Relaxed structures: P63mc MoN(10-10) on R-3m CuAlO2(01-12)

1 cell of MoN(10-10) on 2 of CuAlO2(01-12), with [0001] along [2-1-10]; the film is strained by +2.6% and +0.6% in the plane and −1.1% along its normal. The learned potential PET-MAD placed the film on the substrate, for up to three pairs of terminations. DFT then relaxed up to 6 Å on each side of the interface, with the rest of the substrate held and the rest of the film rigid, and the same atoms of each slab alone.

The interface (16 Al, 16 Cu, 24 Mo, 24 N and 32 O atoms), relaxed in r2SCAN+rVV10:
112
Lattice="5.6686 0 0 0 5.8806 0 0 0 46.08" pbc="T T F"
O 1.416 2.818 6.798
O 4.25 2.818 6.798
Cu 1.417 1.032 7.287
Cu 4.252 1.032 7.287
Al 2.834 3.791 7.363
Al 5.668 3.791 7.363
O 1.416 5.087 7.708
O 4.251 5.087 7.708
O 2.833 3.541 9.196
O 5.668 3.541 9.196
Al 1.416 4.711 9.638
Al 4.25 4.711 9.638
Cu 0.001 1.752 9.668
Cu 2.835 1.752 9.668
O 0 5.853 10.146
O 2.834 5.853 10.146
O 1.417 4.255 11.494
O 4.251 4.255 11.494
Cu 1.417 2.466 12.004
Cu 4.252 2.466 12.004
Al 0 5.406 12.004
Al 2.834 5.406 12.004
O 1.417 0.677 12.522
O 4.252 0.677 12.522
O 0 4.937 13.843
O 2.834 4.937 13.843
Al 1.417 0.208 14.361
Al 4.252 0.208 14.361
Cu 0 3.148 14.361
Cu 2.834 3.148 14.361
O 0 1.36 14.879
O 2.834 1.36 14.879
O 1.417 5.62 16.201
O 4.252 5.62 16.201
Al 0 0.891 16.719
Al 2.834 0.891 16.719
Cu 1.417 3.832 16.719
Cu 4.252 3.832 16.719
O 1.417 2.043 17.237
O 4.252 2.043 17.237
O 0 0.422 18.558
O 2.834 0.422 18.558
Al 1.417 1.574 19.076
Al 4.252 1.574 19.076
Cu 0 4.515 19.076
Cu 2.834 4.515 19.076
O 2.844 2.73 19.59
O 5.661 2.729 19.592
O 1.418 1.123 20.918
O 4.251 1.106 20.93
Al 2.849 2.268 21.43
Al 5.656 2.26 21.436
Cu 1.414 5.228 21.422
Cu 4.254 5.206 21.47
O 1.417 3.433 21.872
O 4.255 3.423 21.988
O 0.023 1.815 23.298
O 2.812 1.825 23.292
Al 1.426 3.038 23.65
Cu 2.765 0.028 23.79
Cu 0.006 0.031 23.893
Al 4.255 2.977 23.891
O 0.111 4.06 24.325
O 2.746 4.1 24.299
N 4.221 2.576 25.77
N 4.345 5.688 25.805
Mo 5.62 4.056 26.527
Mo 2.94 4.213 26.51
Mo 2.923 1.035 26.559
Mo 5.658 1.265 26.594
N 1.519 2.674 26.99
N 1.377 5.576 27.048
N 4.246 1.22 28.134
N 4.288 4.153 28.07
Mo 0.035 2.679 28.777
Mo 0.047 5.631 28.844
Mo 2.855 5.566 28.789
Mo 2.843 2.745 28.851
N 1.466 1.217 29.637
N 1.416 4.162 29.661
N 4.387 2.668 30.488
N 4.158 5.602 30.496
Mo 0.041 1.032 31.304
Mo 2.876 1.343 31.325
Mo 2.848 3.974 31.304
Mo 0.015 4.284 31.324
N 1.304 2.652 32.109
N 1.562 5.592 32.121
N 4.312 1.197 32.976
N 4.228 4.122 32.973
Mo 2.847 2.6 33.647
Mo 0.007 5.541 33.645
Mo 0.014 2.72 33.889
Mo 2.841 5.657 33.895
N 1.382 1.191 34.584
N 1.478 4.132 34.585
N 4.151 2.667 35.437
N 4.375 5.608 35.435
Mo 2.866 1.08 36.226
Mo 5.664 4.019 36.225
Mo 5.642 1.308 36.25
Mo 2.89 4.25 36.254
N 1.526 2.666 36.985
N 1.333 5.605 36.984
N 4.232 1.204 38.102
N 4.293 4.145 38.099
Mo 0.072 2.63 38.488
Mo 2.786 5.568 38.492
Mo 2.711 2.75 38.6
Mo 0.151 5.696 38.601
N 1.466 1.221 39.275
N 1.391 4.161 39.276

The strained slab of P63mc MoN(10-10) alone (24 Mo and 24 N atoms), relaxed in r2SCAN+rVV10:
48
Lattice="5.6686 0 0 0 5.8806 0 0 0 26.88" pbc="T T F"
N 4.247 2.723 6.702
N 4.332 5.664 6.701
Mo 2.957 1.101 7.439
Mo 5.622 4.041 7.439
Mo 5.636 1.369 7.452
Mo 2.943 4.31 7.452
N 1.537 2.717 7.921
N 1.374 5.657 7.922
N 4.26 1.277 9.002
N 4.319 4.217 9.002
Mo 0.047 2.696 9.683
Mo 2.863 5.636 9.684
Mo 2.851 2.789 9.766
Mo 0.059 5.729 9.766
N 1.491 1.276 10.548
N 1.421 4.219 10.548
N 4.407 2.726 11.392
N 4.17 5.666 11.396
Mo 0.055 1.097 12.202
Mo 2.89 1.407 12.222
Mo 2.862 4.039 12.201
Mo 0.029 4.348 12.221
N 1.318 2.716 13.007
N 1.576 5.656 13.018
N 4.327 1.261 13.873
N 4.242 4.186 13.871
Mo 2.861 2.664 14.544
Mo 0.021 5.605 14.542
Mo 0.028 2.785 14.787
Mo 2.855 5.722 14.793
N 1.396 1.256 15.482
N 1.492 4.196 15.482
N 4.165 2.731 16.335
N 4.389 5.672 16.332
Mo 2.88 1.144 17.124
Mo 5.656 1.372 17.148
Mo 0.009 4.084 17.122
Mo 2.904 4.314 17.152
N 1.54 2.73 17.882
N 1.347 5.67 17.881
N 4.246 1.269 18.999
N 4.308 4.209 18.996
Mo 0.086 2.694 19.385
Mo 2.8 5.632 19.389
Mo 2.725 2.814 19.498
Mo 0.165 5.76 19.498
N 1.48 1.286 20.173
N 1.405 4.225 20.173

The interface (16 Al, 16 Cu, 24 Mo, 24 N and 32 O atoms), relaxed in r2SCAN+rVV10:
112
Lattice="5.6686 0 0 0 5.8806 0 0 0 46.08" pbc="T T F"
O 1.416 2.818 6.797
O 4.25 2.818 6.797
Cu 1.417 1.032 7.286
Cu 4.252 1.032 7.286
Al 2.834 3.791 7.362
Al 5.668 3.791 7.362
O 1.416 5.087 7.707
O 4.251 5.087 7.707
O 2.833 3.541 9.195
O 5.668 3.541 9.195
Al 1.416 4.711 9.637
Al 4.25 4.711 9.637
Cu 0.001 1.752 9.667
Cu 2.835 1.752 9.667
O 0 5.853 10.145
O 2.834 5.853 10.145
O 1.417 4.255 11.493
O 4.251 4.255 11.493
Cu 1.417 2.466 12.002
Cu 4.252 2.466 12.002
Al 0 5.406 12.002
Al 2.834 5.406 12.002
O 1.417 0.677 12.521
O 4.252 0.677 12.521
O 0 4.937 13.842
O 2.834 4.937 13.842
Al 1.417 0.208 14.36
Al 4.252 0.208 14.36
Cu 0 3.148 14.36
Cu 2.834 3.148 14.36
O 0 1.36 14.878
O 2.834 1.36 14.878
O 1.417 5.62 16.2
O 4.252 5.62 16.2
Al 0 0.891 16.718
Al 2.834 0.891 16.718
Cu 1.417 3.832 16.718
Cu 4.252 3.832 16.718
O 1.417 2.043 17.236
O 4.252 2.043 17.236
O 0 0.422 18.557
O 2.834 0.422 18.557
Al 1.417 1.574 19.075
Al 4.252 1.574 19.075
Cu 0 4.515 19.075
Cu 2.834 4.515 19.075
O 2.843 2.73 19.589
O 5.661 2.729 19.591
O 1.42 1.123 20.917
O 4.252 1.108 20.928
Al 2.851 2.27 21.43
Al 5.658 2.262 21.436
Cu 1.414 5.228 21.424
Cu 4.256 5.207 21.47
O 1.418 3.433 21.877
O 4.258 3.425 21.988
O 0.023 1.815 23.296
O 2.818 1.823 23.289
Al 1.429 3.031 23.657
Cu 2.766 0.025 23.782
Cu 0.019 0.031 23.891
Al 4.257 2.979 23.893
O 0.116 4.062 24.327
O 2.748 4.1 24.299
N 4.221 2.59 25.776
N 4.356 5.701 25.812
Mo 2.93 1.026 26.541
Mo 5.628 4.064 26.521
Mo 2.945 4.215 26.517
Mo 0.006 1.269 26.592
N 1.523 2.686 27.032
N 1.378 5.587 27.073
N 4.19 1.278 28.135
N 4.326 4.203 28.084
Mo 0.037 2.671 28.798
Mo 2.846 2.839 28.842
Mo 2.855 5.574 28.814
Mo 0.045 5.757 28.836
N 1.532 1.267 29.651
N 1.34 4.21 29.664
N 4.323 2.691 30.507
N 4.224 5.631 30.508
Mo 0.016 1.159 31.205
Mo 2.855 4.098 31.207
Mo 0.022 4.219 31.45
Mo 2.849 1.275 31.455
N 1.398 2.693 32.124
N 1.492 5.619 32.123
N 4.404 1.225 32.977
N 4.147 4.164 32.986
Mo 2.856 2.533 33.774
Mo 0.023 2.842 33.794
Mo 0.049 5.471 33.774
Mo 2.884 5.782 33.794
N 1.325 1.212 34.598
N 1.569 4.154 34.599
N 4.229 2.688 35.452
N 4.336 5.63 35.452
Mo 2.873 1.143 36.215
Mo 0.029 4.081 36.212
Mo 5.649 1.288 36.317
Mo 2.921 4.231 36.32
N 1.504 2.69 36.995
N 1.396 5.628 36.995
N 4.235 1.232 38.098
N 4.329 4.173 38.092
Mo 0.118 2.628 38.538
Mo 2.781 5.564 38.541
Mo 2.756 2.797 38.571
Mo 0.146 5.743 38.571
N 1.503 1.24 39.286
N 1.39 4.18 39.287

The strained slab of P63mc MoN(10-10) alone (24 Mo and 24 N atoms), relaxed in r2SCAN+rVV10:
48
Lattice="5.6686 0 0 0 5.8806 0 0 0 26.88" pbc="T T F"
N 4.227 2.703 6.702
N 4.339 5.644 6.703
Mo 2.973 1.05 7.397
Mo 5.595 3.989 7.397
Mo 5.657 1.309 7.461
Mo 2.911 4.248 7.462
N 1.525 2.691 7.968
N 1.374 5.632 7.966
N 4.201 1.319 9.006
N 4.367 4.26 9.006
Mo 0.046 2.693 9.695
Mo 2.853 5.633 9.694
Mo 0.047 5.812 9.749
Mo 2.852 2.872 9.75
N 1.342 4.249 10.549
N 1.557 1.309 10.551
N 4.337 2.726 11.402
N 4.233 5.667 11.402
Mo 0.026 1.195 12.093
Mo 2.866 4.135 12.094
Mo 2.86 1.312 12.343
Mo 0.033 4.255 12.337
N 1.409 2.73 13.012
N 1.503 5.656 13.011
N 4.415 1.261 13.865
N 4.158 4.2 13.873
Mo 2.867 2.569 14.661
Mo 0.034 2.879 14.681
Mo 0.06 5.508 14.662
Mo 2.895 5.819 14.682
N 1.336 1.249 15.485
N 1.58 4.19 15.487
N 4.24 2.724 16.34
N 4.347 5.667 16.339
Mo 2.883 1.179 17.102
Mo 0.04 4.118 17.1
Mo 5.66 1.325 17.204
Mo 2.932 4.268 17.208
N 1.515 2.726 17.883
N 1.407 5.665 17.882
N 4.246 1.269 18.985
N 4.34 4.21 18.98
Mo 0.128 2.664 19.426
Mo 2.792 5.601 19.429
Mo 2.766 2.834 19.459
Mo 0.157 5.779 19.458
N 1.514 1.276 20.173
N 1.401 4.217 20.175
